Relaxed crystal structures

Ta3Nb2Ru (Imma), relaxed in r2SCAN:
{"group": "Imma", "cell": {"a": 4.583, "b": 6.541, "c": 13.696}, "sites": [["Ta", "4a", 0, 0, 0], ["Ta", "8h", 0, 0.0072, 0.331], ["Nb", "4e", 0, 0.25, 0.5005], ["Nb", "4e", 0, 0.25, 0.8324], ["Ru", "4e", 0, 0.25, 0.1682]]}

HfTa3C2 (P3m1), relaxed in r2SCAN:
{"group": "P3m1", "cell": {"a": 3.141, "c": 10.06}, "sites": [["C", "1a", 0, 0, 0], ["Hf", "1b", "1/3", "2/3", 0.1361], ["Ta", "1c", "2/3", "1/3", 0.3884], ["C", "1a", 0, 0, 0.5132], ["Ta", "1b", "1/3", "2/3", 0.6365], ["Ta", "1c", "2/3", "1/3", 0.8793]]}
